Relaxed surfaces of ScMoN2 (P63/mmc)

Miller indices refer to the conventional cell with roughly a = 3.0 Å, c = 10.6 Å. A slab's termination, or an adsorbate's site, needn't be the most stable one. Unless it was free, the lattice is the bulk crystal's, which may come from another functional.

A (10-10) slab (8 Mo, 16 N and 8 Sc atoms), relaxed in r2SCAN:
32
Lattice="3.0275 0 0 0 10.525 0 0 0 26.2616" pbc="T T F"
Mo 1.514 7.894 7.771
N 0 6.598 8.427
N 0 9.189 8.427
Sc 1.514 0.035 9.147
Sc 1.514 5.228 9.147
N 0 1.307 10.031
N 0 3.956 10.031
Mo 0 7.894 10.176
Mo 1.514 2.631 10.953
N 1.514 6.565 10.965
N 1.514 9.222 10.965
Sc 0 0.043 11.795
Sc 0 5.22 11.795
N 1.514 1.333 12.704
N 1.514 3.929 12.704
Mo 1.514 7.894 12.703
Mo 0 2.631 13.559
N 0 6.596 13.558
N 0 9.192 13.558
Sc 1.514 5.305 14.466
Sc 1.514 10.482 14.466
N 0 1.303 15.296
N 0 3.96 15.296
Mo 0 7.894 15.309
Mo 1.514 2.631 16.086
N 1.514 6.569 16.231
N 1.514 9.218 16.231
Sc 0 5.297 17.114
Sc 0 10.49 17.114
N 1.514 1.336 17.835
N 1.514 3.927 17.835
Mo 0 2.631 18.49

A (10-11) slab (20 Mo, 40 N and 20 Sc atoms), relaxed in r2SCAN with the first 26 atoms held:
80
Lattice="6.055 0 0 1.5138 10.8466 0 0 0 27.6208" pbc="T T F"
N 3.028 2.987 11.797
N 6.055 2.987 11.797
Mo 1.514 1.497 12.326
Mo 4.541 1.497 12.326
Sc 1.514 9.579 12.538
Sc 4.541 9.579 12.538
Mo 3.028 6.815 12.75
Mo 6.055 6.815 12.75
N 1.514 5.324 13.28
N 4.541 5.324 13.28
N 3.028 10.642 13.704
N 6.055 10.642 13.704
Sc 3.028 3.839 13.81
Sc 6.055 3.839 13.81
N 1.514 7.882 13.917
N 4.541 7.882 13.917
N 1.514 2.353 14.341
N 4.541 2.353 14.341
Mo 3.028 0.863 14.87
Mo 6.055 0.863 14.87
Sc 3.028 8.945 15.082
Sc 6.055 8.945 15.082
Mo 1.514 6.181 15.294
Mo 4.541 6.181 15.294
N 3.028 4.691 15.824
N 6.055 4.691 15.824
Sc 6.055 0.657 7.434
Mo 2.876 8.049 8.113
Mo 6.208 8.049 8.113
N 1.514 9.661 8.137
N 4.544 6.603 8.201
N 1.513 6.551 8.252
N 1.471 1.256 8.698
N 4.585 1.256 8.695
Sc 6.041 5.143 8.679
Sc 3.043 5.151 8.67
N 4.542 9.064 8.986
N 1.523 3.694 9.267
N 4.534 3.698 9.262
Mo 3.025 2.2 9.756
Sc 3.02 10.279 9.797
Sc 6.061 10.282 9.795
Mo 6.057 2.246 9.853
Mo 1.512 7.397 10.317
Mo 4.543 7.423 10.277
N 3.045 5.945 10.77
N 6.037 5.943 10.774
N 3.027 0.486 11.146
N 6.055 0.468 11.178
Sc 1.516 4.494 11.234
Sc 4.54 4.477 11.237
N 3.035 8.498 11.415
N 6.048 8.498 11.415
N 1.507 10.027 16.206
N 4.548 10.026 16.205
Sc 1.512 3.183 16.386
Sc 4.543 3.201 16.383
N 3.028 7.21 16.442
N 6.055 7.192 16.475
N 3.045 1.735 16.847
N 6.037 1.733 16.851
Mo 1.515 0.281 17.304
Mo 4.54 0.254 17.344
Mo 3.025 5.432 17.768
Sc 1.521 8.246 17.824
Sc 4.535 8.242 17.825
Mo 6.057 5.477 17.865
N 1.505 3.984 18.353
N 4.548 3.979 18.359
N 6.055 9.46 18.635
Sc 3.042 2.535 18.942
N 1.557 6.422 18.922
N 4.498 6.422 18.926
Sc 6.039 2.527 18.95
N 1.515 1.126 19.369
N 4.538 1.075 19.42
N 3.027 8.864 19.484
Mo 1.665 10.475 19.508
Mo 4.388 10.476 19.508
Sc 3.027 7.021 20.187

A (20-21) slab (16 Mo, 32 N and 16 Sc atoms), relaxed in r2SCAN with the first 28 atoms held:
64
Lattice="3.0275 0 0 1.5138 21.2126 0 0 0 27.0957" pbc="T T F"
N 1.514 19.045 11.353
Mo 1.514 7.077 11.623
Sc 3.028 15.018 11.732
Mo 3.028 1.747 11.84
N 1.514 10.991 12.111
N 3.028 5.661 12.328
N 1.514 13.607 12.437
Sc 3.028 20.24 12.382
N 3.028 8.277 12.654
Mo 1.514 17.521 12.924
Sc 1.514 4.25 13.033
Mo 3.028 12.191 13.141
N 3.028 0.223 13.412
N 3.028 16.105 13.629
N 3.028 2.839 13.738
Sc 1.514 9.472 13.683
N 3.028 18.721 13.955
Mo 3.028 6.753 14.225
Sc 1.514 14.694 14.334
Mo 1.514 1.423 14.442
N 3.028 10.667 14.713
N 1.514 5.337 14.93
N 3.028 13.283 15.039
Sc 1.514 19.916 14.984
N 1.514 7.953 15.255
Mo 3.028 17.197 15.526
Sc 3.028 3.926 15.635
Mo 1.514 11.867 15.743
N 3.028 8.704 7.787
Mo 1.514 18.125 8.032
Sc 1.514 10.051 8.418
N 3.028 16.76 8.53
N 3.028 19.331 8.844
Sc 1.514 15.304 9.089
Mo 3.028 7.526 9.207
N 3.028 11.29 9.455
N 1.514 6.04 9.723
Sc 1.514 20.609 9.746
N 3.028 13.939 9.805
N 1.514 8.615 10.138
Sc 3.028 4.575 10.37
Mo 3.028 17.831 10.416
Mo 1.514 12.512 10.538
N 1.514 0.545 10.775
N 1.514 16.42 11.042
N 1.514 3.202 11.098
Sc 3.028 9.857 11.055
N 3.028 21.101 15.997
N 1.514 2.509 16.322
N 1.514 15.771 16.256
Sc 3.028 9.093 16.456
N 1.514 18.397 16.58
Mo 1.514 6.275 16.7
Mo 3.028 1.099 16.941
Sc 3.028 14.41 16.984
N 1.514 10.383 17.285
N 3.028 5.03 17.614
N 1.514 12.969 17.587
Sc 3.028 19.542 17.617
Mo 3.028 11.598 18.088
Sc 1.514 3.631 18.274
N 1.514 20.809 18.512
N 3.028 2.16 18.83
Mo 1.514 0.794 19.325

A (10-12) slab (10 Mo, 20 N and 10 Sc atoms), relaxed in r2SCAN with the first 14 atoms held:
40
Lattice="3.0275 0 0 0 11.7589 0 0 0 27.0228" pbc="T T F"
N 0 11.396 11.361
Mo 1.514 9.827 11.556
N 0 5.127 12.144
N 1.514 7.868 12.533
Mo 0 3.168 13.12
N 1.514 1.599 13.315
Sc 0 0.033 13.511
Sc 1.514 5.913 13.511
N 1.514 10.227 13.708
Mo 0 8.658 13.903
N 1.514 3.958 14.49
N 0 6.698 14.879
Mo 1.514 1.999 15.467
N 0 0.429 15.662
N 0 7.164 7.683
N 1.514 4.036 8.648
Sc 1.514 8.256 8.595
Sc 0 2.432 8.701
Mo 0 5.579 8.668
N 1.514 0.887 8.856
Mo 0 11.162 9.367
N 1.514 6.308 9.89
N 0 9.114 10.143
Mo 1.514 4.332 10.825
N 0 2.789 10.923
Sc 1.514 1.204 11.051
Sc 0 7.156 11.129
Sc 0 4.67 15.894
Sc 1.514 10.622 15.971
N 0 9.037 16.1
Mo 1.514 7.494 16.198
N 0 2.712 16.88
N 1.514 5.518 17.133
Mo 0 0.664 17.656
N 1.514 10.939 18.167
Sc 0 9.394 18.321
Sc 1.514 3.57 18.428
Mo 0 6.246 18.354
N 1.514 7.789 18.375
N 0 4.662 19.34
